Relaxed surfaces of HfAlPd2 (Fm-3m)

Miller indices refer to the conventional cell with roughly a = 6.4 Å. A slab's termination, or an adsorbate's site, needn't be the most stable one. Unless it was free, the lattice is the bulk crystal's, which may come from another functional.

A (110) slab with C added as an adsorbate (8 Al, 1 C, 8 Hf and 16 Pd atoms), relaxed in RPBE with the first 16 atoms held:
33
Lattice="4.5813 6.4789 0 -4.5813 6.4789 0 0 0 21.8719" pbc="T T F"
Hf 0 0 6.203
Hf 0 6.479 6.203
Al 0 3.239 6.343
Pd -2.291 4.835 6.346
Pd 2.291 4.835 6.346
Pd -2.291 8.123 6.346
Pd 2.291 8.123 6.346
Al 0 9.718 6.343
Pd 0 1.524 8.498
Hf -2.291 3.239 8.541
Hf 2.291 3.239 8.541
Pd 0 4.955 8.498
Al -2.291 6.479 8.493
Al 2.291 6.479 8.493
Pd 0 8.003 8.498
Pd 0 11.434 8.498
Pd -2.33 4.861 10.726
Pd 2.33 4.861 10.726
Pd -2.251 8.096 10.724
Pd 2.251 8.096 10.724
Al 0 3.239 10.843
Al 0 9.717 10.813
Hf 0 0.039 10.947
Hf 0 6.44 10.945
Hf -2.139 3.237 12.97
C 0 3.235 12.982
Hf 2.139 3.237 12.97
Pd 0 8.21 13.015
Pd 0 11.222 13.012
Al -2.291 6.476 13.101
Al 2.291 6.476 13.101
Pd 0 1.101 13.401
Pd 0 5.371 13.395

A (110) slab (8 Al, 8 Hf and 16 Pd atoms), relaxed in RPBE with the first 16 atoms held:
32
Lattice="4.5813 6.4789 0 -4.5813 6.4789 0 0 0 21.8719" pbc="T T F"
Hf 0 0 6.203
Hf 0 6.479 6.203
Al 0 3.239 6.343
Pd -2.291 4.835 6.346
Pd 2.291 4.835 6.346
Pd -2.291 8.123 6.346
Pd 2.291 8.123 6.346
Al 0 9.718 6.343
Pd 0 1.524 8.498
Hf -2.291 3.239 8.541
Hf 2.291 3.239 8.541
Pd 0 4.955 8.498
Al -2.291 6.479 8.493
Al 2.291 6.479 8.493
Pd 0 8.003 8.498
Pd 0 11.434 8.498
Hf 0 0 10.829
Hf 0 6.479 10.829
Al 0 3.239 10.869
Pd -2.29 4.766 10.869
Pd 2.29 4.766 10.869
Pd -2.291 8.192 10.869
Pd 2.291 8.192 10.869
Al 0 9.718 10.868
Pd 0 1.595 13.024
Pd 0 4.883 13.024
Al -2.291 6.479 13.022
Al 2.291 6.479 13.022
Pd 0 8.075 13.023
Pd 0 11.361 13.023
Hf -2.29 3.239 13.156
Hf 2.29 3.239 13.156
